Relaxed structures from a DFT study of interstitial H in amorphous In-Ga oxide (In:Ga = 3:1)

They can include metastable forms and reference structures, such as a clean host or a free molecule. Learned potentials proposed many of the starting structures, and made any amorphous part.

A periodic cell (Ga18HIn54O108, charge +1), relaxed in r2SCAN:
181
Lattice="13.2629 0 0 0 13.2629 0 0 0 13.2629" pbc="T T T"
O 8.73 5.971 0.101
O 4.351 10.016 0.109
O 1.485 1.349 0.169
O 9.005 1.037 0.398
O 5.2 7.458 0.414
Ga 7.248 1.486 0.524
O 10.666 8.727 0.526
O 4.036 12.67 0.788
O 0.701 4.108 0.947
In 12.007 4.872 0.963
O 7.706 9.07 0.963
O 12.32 11.734 0.974
In 7.384 4.779 1.1
O 1.014 9.283 1.094
In 2.594 10.812 1.125
O 9.473 11.348 1.109
In 10.278 2.201 1.486
In 4.014 6.076 1.475
In 9.133 7.606 1.524
O 1.994 6.698 1.611
In 5.612 9.198 1.634
O 6.342 11.386 1.636
O 2.975 2.867 1.677
O 5.517 4.711 1.868
In 11.184 10.21 1.96
O 6.468 1.395 2.204
O 10.741 6.195 2.193
In 1.727 1.274 2.331
O 8.632 3.518 2.279
O 1.513 12.247 2.284
O 11.538 3.477 2.374
In 8.118 10.7 2.627
In 5.231 12.927 2.589
In 0.628 7.951 2.732
In 4.673 3.054 2.796
In 1.377 4.723 2.798
O 7.946 6.313 2.767
H 11.507 6.458 2.759
O 13.044 0.878 3.049
O 3.554 10.314 3.021
Ga 13.006 12.296 2.981
O 4.643 7.632 3.064
O 9.62 9.173 3.075
O 3.493 0.599 3.406
O 9.983 1.382 3.403
O 13.112 6.096 3.448
O 11.274 11.8 3.394
O 3.36 4.874 3.503
O 12.434 9.255 3.498
In 9.553 5.041 3.61
O 6.659 9.34 3.579
In 7.873 2.172 3.902
O 0.946 3.114 4.038
In 6.553 7.185 4.024
Ga 3.533 8.722 4.12
In 2.668 11.991 4.105
Ga 10.032 12.931 4.134
In 12.118 2.379 4.206
O 8.438 12.063 4.151
O 1.714 8.578 4.38
O 5.762 2.58 4.458
O 5.62 12.068 4.464
O 0.554 11.638 4.697
In 10.747 8.85 4.818
O 11.049 4.149 4.885
O 8.333 3.979 5.032
O 5.782 5.449 5.029
O 10.076 6.768 4.995
Ga 5.959 10.331 5.004
Ga 3.941 5.329 5.178
Ga 0.291 9.811 5.232
In 12.212 5.853 5.496
O 4.475 9.393 5.571
O 10.929 0.178 5.675
O 8.276 1.143 5.663
O 3.487 7.005 5.772
O 12.676 7.862 5.891
O 2.706 1.477 6.04
O 7.001 7.662 6.002
In 7.088 12.732 5.976
In 1.435 3.161 6.099
Ga 6.943 4.58 6.138
O 11.904 10.34 6.068
O 2.998 11.872 6.079
In 4.739 1.991 6.15
O 12.658 2.437 6.288
O 3.579 3.98 6.398
O 0.897 5.292 6.476
In 1.49 7.433 6.467
O 9.533 9.224 6.505
O 6.95 10.659 6.501
In 9.897 3.974 6.658
In 12.345 12.296 6.725
In 8.899 7.16 6.767
O 1.381 9.516 6.802
O 5.472 0.308 7.021
In 5.143 7.804 6.968
Ga 2.428 0.043 7.063
Ga 9.673 0.643 7.051
O 6.237 3.273 7.249
O 11.154 5.478 7.326
O 8.217 5.196 7.379
In 3.081 10.413 7.549
Ga 8.534 10.502 7.548
O 8.651 12.418 7.478
O 0.664 0.113 7.699
O 9.436 2.368 7.859
In 11.458 9.383 7.941
O 5.349 6.058 8.07
O 11.189 0.258 8.254
In 12.61 1.906 8.282
O 1.209 3.119 8.295
O 4.666 9.34 8.316
In 4.536 4.102 8.353
Ga 1.265 5.109 8.445
O 1.939 6.901 8.444
O 10.012 7.563 8.517
O 12.551 11.15 8.639
O 3.074 12.416 8.589
O 4.042 2.041 8.811
O 7.526 9.1 8.792
In 7.668 2.99 8.89
Ga 11.554 6.391 8.901
In 4.97 0.095 9.047
O 12.554 7.987 9.001
O 9.864 10.422 8.951
O 12.93 5.133 9.321
O 6.402 11.808 9.322
Ga 6.037 10.018 9.401
In 0.988 12.162 9.524
O 1.982 10.195 9.566
O 2.907 4.621 9.652
Ga 8.836 8.232 9.769
O 6.696 1.341 9.854
In 6.208 6.122 9.928
In 1.172 8.215 9.915
In 10.949 12.021 9.878
In 2.395 2.525 10.025
O 6.035 4.028 10.004
O 12.164 2.226 10.278
O 8.076 6.582 10.359
O 8.927 3.492 10.544
O 1.706 0.643 10.62
In 7.638 12.905 10.7
O 11.07 6.229 10.751
O 9.644 0.183 10.941
O 4.587 6.634 11.042
O 5.281 9.516 11.004
O 12.783 12.542 11.06
Ga 3.053 5.618 11.233
O 1.352 6.388 11.245
In 3.312 10.509 11.166
O 4.347 12.366 11.173
In 10.352 2.196 11.294
In 12.893 4.91 11.365
O 9.525 8.594 11.376
In 5.718 2.484 11.465
In 9.349 5.295 11.513
O 1.079 3.344 11.611
O 13.213 8.972 11.665
O 2.753 8.524 11.771
In 0.037 1.297 11.862
O 3.693 2.273 11.864
O 10.797 11.051 11.89
O 7.489 11.25 11.929
In 11.414 7.956 11.974
Ga 4.586 8.186 12.116
In 3.013 0.266 12.394
O 6.407 0.543 12.441
O 11.064 4.063 12.443
In 13.057 10.927 12.46
O 1.882 11.485 12.456
In 8.963 10.044 12.722
O 3.246 4.92 12.928
In 5.672 11.753 12.874
O 11.481 1.31 12.988
O 6.961 3.166 13.022
O 12.625 6.493 13.049
In 1.242 7.627 13.023
In 10.471 12.728 13.135
Ga 2.184 3.34 13.228

A periodic cell (Ga18HIn54O108, charge +1), relaxed in HSE06:
181
Lattice="13.2629 0 0 0 13.2629 0 0 0 13.2629" pbc="T T T"
O 8.723 5.958 0.088
O 4.337 10.034 0.109
O 1.478 1.323 0.153
O 9.017 1.017 0.414
O 5.18 7.487 0.401
Ga 7.26 1.461 0.532
O 10.671 8.727 0.52
O 12.262 11.711 0.838
O 3.997 12.685 0.802
O 7.717 9.063 0.943
O 0.722 4.129 0.977
In 12.011 4.846 0.953
In 7.403 4.762 1.095
O 1.017 9.249 1.099
In 2.565 10.793 1.122
O 9.469 11.338 1.078
In 10.262 2.178 1.507
In 4.018 6.101 1.453
In 9.147 7.612 1.51
O 2.006 6.704 1.625
In 5.627 9.206 1.606
O 6.331 11.38 1.624
O 2.991 2.78 1.685
O 5.525 4.738 1.832
In 11.214 10.243 1.93
O 6.505 1.359 2.216
O 10.74 6.157 2.183
In 1.808 1.119 2.257
O 11.583 3.415 2.33
O 8.644 3.528 2.29
O 1.454 12.153 2.347
In 8.129 10.695 2.589
In 5.241 12.921 2.591
H 11.511 6.423 2.738
In 4.66 3.129 2.79
In 1.373 4.778 2.812
O 7.959 6.331 2.765
In 0.625 7.98 2.752
O 4.659 7.621 3.05
O 9.649 9.195 3.041
O 3.556 10.296 2.999
O 13.204 0.899 3.21
Ga 13.051 12.329 3.223
O 11.302 11.86 3.34
O 3.478 0.48 3.423
O 10.003 1.388 3.418
O 13.091 6.141 3.423
O 3.371 4.87 3.497
O 6.677 9.329 3.544
O 12.434 9.295 3.505
In 9.536 5.074 3.627
In 7.865 2.18 3.894
In 6.551 7.188 4.01
Ga 3.552 8.711 4.098
In 2.698 11.904 4.133
O 8.465 12.018 4.124
Ga 10.021 12.937 4.133
In 12.171 2.454 4.2
O 0.88 3.318 4.152
O 5.727 2.573 4.425
O 1.741 8.59 4.372
O 5.648 12.043 4.449
In 10.734 8.892 4.797
O 0.571 11.612 4.829
O 11.047 4.194 4.869
O 8.334 3.974 5.025
O 5.795 5.447 5.022
O 10.105 6.813 4.993
Ga 5.994 10.308 4.982
Ga 3.957 5.321 5.179
Ga 0.292 9.74 5.292
In 12.235 5.877 5.487
O 4.517 9.358 5.529
O 8.274 1.104 5.604
O 10.908 0.101 5.694
O 3.498 6.983 5.79
O 12.77 7.86 5.856
O 6.995 7.66 5.983
In 7.071 12.728 5.962
O 2.702 1.504 6.064
In 4.732 2.02 6.14
In 1.42 3.18 6.15
Ga 6.962 4.597 6.141
O 11.903 10.303 6.096
O 3.032 11.864 6.099
O 12.628 2.449 6.308
O 3.597 3.985 6.408
O 0.901 5.308 6.533
In 1.531 7.413 6.509
O 9.522 9.241 6.487
O 6.96 10.663 6.486
In 9.914 4.003 6.653
In 8.903 7.197 6.741
O 1.434 9.486 6.824
In 12.334 12.269 6.75
Ga 2.419 0.043 7.043
O 5.481 0.349 7.002
Ga 9.66 0.639 7.037
In 5.152 7.802 6.961
O 6.252 3.297 7.256
O 8.251 5.245 7.329
O 11.181 5.495 7.316
Ga 8.532 10.522 7.538
O 8.611 12.443 7.475
In 3.079 10.429 7.589
O 0.659 0.106 7.689
O 9.395 2.383 7.804
In 11.432 9.401 7.974
O 5.349 6.069 8.093
O 11.174 0.272 8.249
In 12.609 1.891 8.28
O 1.196 3.122 8.325
O 4.681 9.355 8.277
In 4.543 4.104 8.36
Ga 1.256 5.117 8.48
O 1.937 6.906 8.494
O 9.996 7.58 8.509
O 12.547 11.164 8.64
O 3.069 12.439 8.585
O 4.043 2.055 8.821
O 7.531 9.129 8.818
In 7.663 2.957 8.9
Ga 11.549 6.406 8.898
O 9.869 10.474 8.91
In 4.97 0.116 9.014
O 12.552 7.998 8.977
O 12.921 5.154 9.349
O 6.365 11.825 9.334
Ga 6.025 10.029 9.4
In 0.984 12.178 9.512
O 1.97 10.211 9.59
O 2.911 4.612 9.663
Ga 8.809 8.199 9.775
O 6.681 1.338 9.87
In 1.154 8.222 9.929
In 10.925 12.058 9.86
In 2.399 2.525 10.038
O 6.041 4.014 10.011
In 6.188 6.1 9.95
O 12.162 2.207 10.265
O 8.053 6.564 10.366
O 8.94 3.49 10.532
O 1.696 0.649 10.619
O 11.045 6.248 10.743
In 7.615 12.898 10.715
O 9.603 0.216 10.9
O 5.232 9.501 10.974
O 12.778 12.546 11.028
O 4.579 6.609 11.067
In 3.29 10.507 11.194
O 4.326 12.348 11.193
In 10.358 2.191 11.277
Ga 3.042 5.598 11.252
O 1.354 6.381 11.27
In 12.895 4.915 11.374
O 9.517 8.6 11.364
In 5.719 2.475 11.479
In 9.352 5.287 11.504
O 1.075 3.339 11.633
O 13.186 8.956 11.658
In 0.028 1.292 11.849
O 2.729 8.521 11.783
O 10.732 11.082 11.817
O 3.703 2.253 11.853
O 7.444 11.24 11.925
In 11.393 7.942 11.986
Ga 4.561 8.183 12.098
In 3.01 0.261 12.373
O 11.086 4.074 12.419
In 13.033 10.921 12.386
O 6.403 0.535 12.452
O 1.858 11.472 12.467
In 8.948 10.058 12.692
O 3.244 4.897 12.946
In 5.643 11.764 12.882
O 11.47 1.31 12.956
O 6.96 3.142 13.037
O 12.616 6.474 13.043
In 1.225 7.611 13.036
In 10.496 12.713 13.125
Ga 2.168 3.333 13.261

A periodic cell (Ga18HIn54O108, charge -1), relaxed in r2SCAN:
181
Lattice="13.2629 0 0 0 13.2629 0 0 0 13.2629" pbc="T T T"
Ga 2.107 3.385 0.014
O 8.513 6.078 0.004
In 10.562 12.751 0.037
O 4.413 10.038 0.116
O 1.528 1.393 0.185
O 9.123 1.182 0.289
O 5.228 7.472 0.407
Ga 7.35 1.526 0.512
O 10.623 8.772 0.486
O 4.079 12.7 0.787
O 0.707 4.232 0.995
O 7.734 9.108 0.99
O 12.364 11.694 1.036
In 7.355 4.824 1.123
O 1.108 9.416 1.055
In 2.651 10.86 1.12
In 10.404 2.537 1.244
O 9.496 11.37 1.163
In 4.029 6.085 1.436
In 12.237 5.397 1.529
H 12.652 7.537 1.489
In 9.111 7.587 1.52
O 2.073 6.749 1.6
In 5.656 9.201 1.633
O 6.382 11.41 1.647
O 2.939 2.934 1.738
O 5.474 4.675 1.833
In 11.204 10.161 2.013
O 6.56 1.396 2.189
O 8.654 3.569 2.226
O 10.536 6.269 2.238
O 1.566 12.305 2.306
In 1.725 1.296 2.368
O 11.653 3.59 2.395
In 5.293 12.955 2.583
In 0.577 7.937 2.741
In 8.146 10.698 2.664
In 4.673 3.051 2.84
O 7.825 6.34 2.773
In 1.524 4.601 2.863
O 13.024 0.88 3.002
O 3.58 10.376 3.038
Ga 13.024 12.304 2.969
O 4.633 7.664 3.064
O 9.64 9.181 3.124
O 10.048 1.438 3.252
O 3.566 0.666 3.396
O 11.288 11.812 3.399
O 3.444 4.849 3.576
In 9.548 5.118 3.607
O 0.012 5.919 3.558
O 12.47 9.331 3.618
O 6.653 9.374 3.599
In 7.973 2.183 3.813
Ga 10.063 13.009 4.049
O 1.02 2.981 4.057
In 6.508 7.218 4.057
Ga 3.509 8.771 4.077
In 2.72 12.058 4.119
O 8.445 12.159 4.101
In 12.089 2.381 4.154
O 1.705 8.575 4.356
O 5.807 2.58 4.468
O 5.604 12.082 4.471
O 0.581 11.703 4.701
O 11.018 4.127 4.898
In 10.779 8.768 4.854
O 8.33 3.987 4.984
Ga 5.93 10.341 5.027
O 5.766 5.483 5.094
O 10.019 6.743 5.102
Ga 0.301 9.886 5.203
Ga 3.935 5.326 5.257
In 12.223 5.767 5.519
O 10.938 0.207 5.632
O 8.308 1.185 5.613
O 4.445 9.384 5.566
O 3.442 6.985 5.833
O 12.624 7.775 5.929
In 7.123 12.762 5.921
O 2.709 1.44 6.041
O 6.94 7.738 6.024
In 4.741 1.97 6.138
In 1.424 3.121 6.134
Ga 6.943 4.526 6.095
O 11.933 10.334 6.117
O 3.005 11.867 6.096
O 12.66 2.416 6.275
O 3.574 3.94 6.423
O 0.908 5.248 6.535
In 1.437 7.421 6.469
O 9.536 9.24 6.513
O 6.963 10.692 6.487
In 9.866 4 6.654
In 12.321 12.306 6.738
In 8.812 7.202 6.793
O 1.361 9.514 6.771
O 5.513 0.306 7.015
Ga 9.688 0.666 7.009
In 5.088 7.79 6.988
Ga 2.421 0.03 7.094
O 6.227 3.259 7.244
O 8.183 5.2 7.347
O 11.228 5.362 7.398
O 8.662 12.446 7.427
Ga 8.549 10.533 7.536
In 3.051 10.393 7.556
O 0.662 0.099 7.719
O 9.427 2.368 7.833
In 11.447 9.368 7.975
O 5.295 6.061 8.112
O 11.196 0.261 8.234
In 12.572 1.93 8.292
O 1.174 3.102 8.332
O 4.661 9.353 8.309
In 4.521 4.086 8.364
Ga 1.226 5.105 8.506
O 1.876 6.915 8.461
O 9.991 7.528 8.508
O 3.081 12.391 8.608
O 12.542 11.144 8.674
O 4.007 2.019 8.758
O 7.533 9.079 8.784
In 7.64 2.955 8.859
O 9.864 10.468 8.934
In 4.979 0.087 9.036
Ga 11.521 6.334 8.956
O 12.485 7.968 9.102
O 6.418 11.791 9.301
Ga 6.05 10.003 9.392
O 12.942 5.15 9.467
In 0.98 12.144 9.542
O 1.965 10.171 9.568
O 2.883 4.621 9.663
O 6.667 1.315 9.845
Ga 8.808 8.165 9.778
In 10.961 12.018 9.919
In 2.401 2.526 10.037
O 5.997 4.016 10.001
In 6.156 6.113 9.969
In 1.141 8.183 9.981
O 12.123 2.244 10.305
O 8.039 6.544 10.349
O 8.845 3.428 10.497
O 1.71 0.644 10.613
In 7.641 12.881 10.689
O 9.622 0.182 10.839
O 10.93 6.114 10.761
O 5.274 9.506 10.983
O 4.544 6.65 11.073
In 3.326 10.533 11.143
O 12.818 12.502 11.094
O 4.389 12.377 11.171
In 10.277 2.131 11.31
Ga 3.018 5.616 11.258
O 1.374 6.432 11.309
O 9.551 8.648 11.322
In 5.755 2.475 11.476
In 12.712 4.751 11.496
O 1.049 3.33 11.641
In 9.233 5.18 11.566
O 13.163 8.938 11.721
O 3.737 2.234 11.802
O 2.74 8.593 11.812
In 0.059 1.275 11.854
O 7.5 11.223 11.92
In 11.365 7.862 11.97
O 10.798 11.134 11.954
Ga 4.559 8.215 12.136
In 3.038 0.284 12.391
O 1.924 11.548 12.433
O 6.483 0.545 12.46
O 10.774 3.865 12.545
In 13.114 10.886 12.527
In 9.018 10.072 12.734
O 3.272 4.859 12.915
O 12.546 6.327 12.912
In 5.712 11.767 12.885
O 11.587 1.263 13.005
O 6.985 3.194 13.012
In 1.193 7.651 13.08

A periodic cell (Ga18HIn54O108, charge -1), relaxed in HSE06:
181
Lattice="13.2629 0 0 0 13.2629 0 0 0 13.2629" pbc="T T T"
Ga 2.084 3.392 0.041
O 8.517 6.045 0.006
O 4.426 10.059 0.109
In 10.585 12.742 0.066
O 1.545 1.402 0.174
O 9.143 1.181 0.304
O 5.219 7.502 0.383
Ga 7.367 1.51 0.523
O 10.613 8.773 0.49
O 4.088 12.731 0.787
O 0.742 4.278 1.034
O 7.746 9.099 0.979
O 1.077 9.469 0.986
O 12.343 11.683 1.022
In 7.365 4.807 1.131
In 2.669 10.856 1.1
O 9.491 11.364 1.163
In 10.412 2.527 1.254
In 4.02 6.125 1.398
In 12.249 5.406 1.545
In 9.114 7.582 1.516
H 12.677 7.556 1.457
O 2.099 6.836 1.559
In 5.679 9.208 1.606
O 6.375 11.405 1.65
O 2.933 2.902 1.783
O 5.465 4.72 1.81
In 11.192 10.164 2.014
O 6.625 1.345 2.21
O 8.667 3.567 2.233
O 10.524 6.245 2.222
In 1.782 1.206 2.325
O 1.556 12.267 2.268
O 11.691 3.568 2.363
In 5.299 12.959 2.597
In 0.577 7.939 2.731
In 8.146 10.7 2.656
O 7.83 6.34 2.778
In 4.654 3.156 2.862
In 1.514 4.574 2.911
O 4.649 7.658 3.045
O 3.579 10.364 3.012
Ga 13.041 12.294 2.988
O 13.112 0.872 3.063
O 9.642 9.185 3.121
O 10.091 1.441 3.272
O 3.537 0.565 3.417
O 11.301 11.827 3.38
O 0.017 5.927 3.536
O 3.427 4.875 3.594
In 9.542 5.136 3.619
O 12.455 9.316 3.607
O 6.666 9.361 3.575
In 7.986 2.177 3.805
In 6.501 7.215 4.046
Ga 3.521 8.766 4.046
In 12.119 2.401 4.146
O 0.979 3.04 4.144
In 2.698 11.988 4.109
O 8.471 12.133 4.095
Ga 10.071 13.006 4.06
O 1.722 8.567 4.321
O 5.763 2.564 4.44
O 5.642 12.063 4.461
O 0.609 11.627 4.66
In 10.779 8.784 4.847
O 11.028 4.153 4.888
O 8.332 3.98 4.974
Ga 5.953 10.323 5.011
O 5.769 5.472 5.086
O 10.04 6.768 5.099
Ga 0.306 9.83 5.209
Ga 3.941 5.326 5.28
In 12.237 5.781 5.515
O 4.476 9.352 5.523
O 8.305 1.16 5.575
O 10.924 0.154 5.661
O 3.446 6.971 5.871
O 12.689 7.774 5.875
In 7.117 12.754 5.91
O 6.942 7.715 6.013
O 2.706 1.464 6.088
In 4.734 1.987 6.139
Ga 6.96 4.538 6.097
O 11.959 10.314 6.143
O 3.001 11.858 6.092
In 1.4 3.12 6.186
O 12.626 2.419 6.304
O 3.583 3.943 6.441
In 1.456 7.403 6.501
O 9.552 9.246 6.514
O 6.978 10.684 6.471
In 9.884 4.015 6.647
O 0.899 5.246 6.569
In 8.825 7.22 6.779
O 1.405 9.486 6.757
In 12.28 12.279 6.791
O 5.523 0.336 7.002
Ga 9.673 0.662 7.008
In 5.1 7.79 6.983
Ga 2.404 0.016 7.077
O 6.237 3.279 7.249
O 8.213 5.227 7.307
O 11.231 5.388 7.389
O 8.636 12.455 7.418
Ga 8.55 10.543 7.532
In 3.044 10.406 7.566
O 0.647 0.068 7.71
O 9.396 2.38 7.791
In 11.423 9.386 8.002
O 5.294 6.07 8.131
O 11.177 0.259 8.247
In 12.567 1.901 8.299
O 4.671 9.374 8.264
O 1.153 3.099 8.365
In 4.524 4.088 8.375
Ga 1.203 5.105 8.538
O 1.852 6.91 8.492
O 9.967 7.537 8.515
O 3.078 12.404 8.6
O 12.528 11.152 8.702
O 4.01 2.034 8.778
O 7.54 9.105 8.801
In 7.635 2.93 8.866
O 9.869 10.507 8.916
In 4.976 0.105 9.012
Ga 11.509 6.348 8.958
O 12.485 7.973 9.062
O 6.394 11.807 9.305
Ga 6.043 10.017 9.376
O 12.916 5.156 9.494
O 1.96 10.185 9.571
In 0.971 12.148 9.553
O 2.875 4.616 9.673
Ga 8.786 8.151 9.793
O 6.656 1.315 9.854
In 10.951 12.029 9.95
O 5.999 4.008 10.008
In 6.136 6.096 9.989
In 1.121 8.196 9.982
In 2.401 2.529 10.052
O 12.12 2.193 10.3
O 8.007 6.546 10.373
O 8.848 3.428 10.486
O 1.696 0.654 10.612
In 7.624 12.876 10.695
O 9.585 0.214 10.781
O 10.905 6.143 10.762
O 5.241 9.498 10.943
O 4.532 6.635 11.088
In 3.329 10.548 11.136
O 12.835 12.466 11.126
O 4.389 12.379 11.176
In 10.277 2.122 11.297
Ga 2.998 5.612 11.268
O 1.375 6.459 11.317
O 9.551 8.666 11.317
In 5.763 2.467 11.485
In 12.683 4.748 11.51
In 9.232 5.176 11.555
O 1.026 3.336 11.665
O 13.133 8.94 11.705
O 3.752 2.222 11.785
O 2.732 8.619 11.807
In 0.056 1.263 11.855
O 7.473 11.225 11.925
O 10.737 11.177 11.948
In 11.347 7.863 11.99
Ga 4.543 8.224 12.112
In 3.051 0.29 12.376
O 1.95 11.565 12.427
O 6.5 0.547 12.463
O 10.784 3.854 12.499
In 13.169 10.865 12.568
In 9.006 10.087 12.727
O 3.258 4.846 12.922
O 12.527 6.316 12.915
In 5.706 11.79 12.898
O 11.589 1.252 13
O 6.968 3.176 13.039
In 1.182 7.674 13.068

A periodic cell (Ga18HIn54O108, charge +1), relaxed in r2SCAN:
181
Lattice="13.2629 0 0 0 13.2629 0 0 0 13.2629" pbc="T T T"
O 4.346 10.047 0.046
In 10.641 12.758 0.035
O 1.572 1.305 0.14
O 8.64 6.053 0.077
O 9.214 1.297 0.171
Ga 7.434 1.554 0.435
O 5.232 7.514 0.401
O 10.661 8.847 0.516
O 0.705 4.346 0.819
O 4.019 12.704 0.777
O 0.921 9.433 0.913
O 12.378 11.725 0.896
O 7.723 9.139 0.971
In 7.363 4.845 1.127
In 2.594 10.828 1.088
O 9.497 11.441 1.151
In 10.47 2.569 1.282
In 4.049 6.106 1.428
O 2.209 7.03 1.434
In 12.112 5.38 1.468
In 9.124 7.644 1.51
In 5.566 9.243 1.643
O 6.391 11.414 1.556
O 2.758 2.909 1.835
O 5.467 4.659 1.849
In 11.262 10.283 2.015
In 1.929 0.974 2.187
O 6.76 1.408 2.152
O 8.743 3.67 2.258
O 11.829 3.55 2.396
O 10.583 6.412 2.357
In 5.48 13.046 2.429
In 0.707 8.114 2.564
In 8.135 10.684 2.6
O 1.615 12.106 2.611
O 7.802 6.377 2.728
In 1.391 4.548 2.78
In 4.56 3.108 2.866
O 3.714 10.195 2.852
O 0.081 6.204 3.058
O 4.629 7.583 3.095
O 9.665 9.262 3.093
O 10.153 1.48 3.198
O 3.752 0.668 3.293
O 0.134 1 3.329
O 11.353 11.977 3.325
Ga 13.129 12.439 3.391
O 3.323 4.857 3.535
O 12.463 9.265 3.544
O 6.663 9.363 3.56
In 9.493 5.297 3.699
In 7.952 2.359 3.782
In 6.508 7.208 4.04
Ga 10.019 13.074 4.009
Ga 3.505 8.682 4.093
In 3.324 11.944 4.067
O 8.436 12.149 4.054
In 12.01 2.374 4.202
O 1.689 8.794 4.25
O 5.769 2.573 4.409
O 5.536 11.959 4.357
O 0.584 3.722 4.49
H 13.004 6.821 4.494
In 10.687 8.661 4.808
O 10.844 4.114 4.916
O 8.184 4.139 5.016
O 5.665 5.554 5.12
Ga 6.009 10.193 5.082
O 0.282 11.734 5.07
Ga 3.84 5.338 5.212
O 9.645 6.872 5.196
Ga 0.325 9.864 5.185
O 8.361 1.215 5.437
O 12.793 7.045 5.455
O 10.975 0.281 5.564
O 4.371 9.453 5.551
O 3.307 7.02 5.733
In 7.108 12.824 5.757
O 2.713 1.397 5.91
In 12.496 4.949 5.896
O 6.72 7.959 5.974
O 2.773 11.772 5.966
In 4.759 1.992 6.134
O 11.914 9.877 6.098
Ga 6.818 4.641 6.177
In 1.53 3.06 6.29
O 12.594 2.654 6.401
O 3.607 3.918 6.389
O 9.418 9.363 6.524
O 6.944 10.795 6.505
In 1.369 7.318 6.616
In 9.646 4.212 6.682
In 12.244 12.226 6.706
O 1.111 5.175 6.848
O 1.312 9.38 6.774
O 5.489 0.254 6.881
Ga 9.706 0.812 6.918
In 8.538 7.452 6.909
In 4.918 7.754 6.995
Ga 2.33 13.247 6.955
O 6.253 3.242 7.245
O 8.64 12.627 7.294
O 8.016 5.408 7.408
Ga 8.591 10.792 7.412
O 11.206 5.243 7.535
In 3.009 10.37 7.482
O 0.613 0.104 7.674
O 9.352 2.466 7.758
O 5.234 6.006 8.046
In 11.247 9.339 8.053
O 11.152 0.287 8.16
In 12.539 1.928 8.342
O 4.593 9.343 8.294
O 1.191 3.005 8.428
In 4.552 4.029 8.382
O 9.968 7.552 8.546
O 3.082 12.383 8.454
O 2.031 6.922 8.573
O 12.406 11.12 8.572
O 4.023 1.964 8.663
Ga 1.336 5.089 8.74
O 12.592 7.875 8.756
In 5.005 -0.001 8.921
In 7.653 2.907 8.935
O 9.659 10.56 8.936
Ga 11.556 6.306 9.006
O 7.229 8.477 8.954
O 6.482 11.669 9.205
Ga 6.059 9.881 9.351
In 0.944 12.147 9.446
O 1.919 10.223 9.504
O 12.982 5.127 9.567
O 2.948 4.557 9.722
O 6.627 1.25 9.812
In 6.228 6.168 9.836
Ga 8.756 7.969 9.895
In 1.126 8.221 9.9
In 10.898 12.079 9.876
In 2.46 2.435 10.03
O 6.037 4.009 9.982
O 12.095 2.152 10.329
O 8.104 6.331 10.454
O 1.739 0.564 10.585
O 8.903 3.379 10.566
In 7.633 12.829 10.635
O 9.578 0.213 10.771
O 11.015 6.188 10.832
O 5.261 9.529 10.968
O 12.797 12.487 10.983
O 4.636 6.609 11.068
In 3.315 10.517 11.076
O 4.415 12.348 11.074
Ga 3.117 5.582 11.303
O 1.409 6.318 11.32
O 9.524 8.671 11.333
In 10.302 2.103 11.403
In 5.779 2.468 11.47
O 13.142 8.944 11.537
O 1.089 3.263 11.624
In 12.877 4.857 11.65
In 9.345 5.123 11.644
O 2.754 8.554 11.664
In 0.082 1.242 11.808
O 3.768 2.193 11.779
O 7.475 11.203 11.877
O 10.757 11.16 11.883
In 11.343 7.935 12.024
Ga 4.591 8.205 12.091
In 3.073 0.228 12.298
In 13.07 10.879 12.417
O 1.914 11.503 12.415
O 6.489 0.542 12.465
O 10.944 3.955 12.638
In 9.01 10.123 12.732
In 5.685 11.724 12.807
In 1.264 7.682 12.935
O 11.664 1.277 13.027
O 7.004 3.227 12.998
O 3.334 4.793 12.955
O 12.605 6.57 13.078
Ga 2.102 3.354 13.261
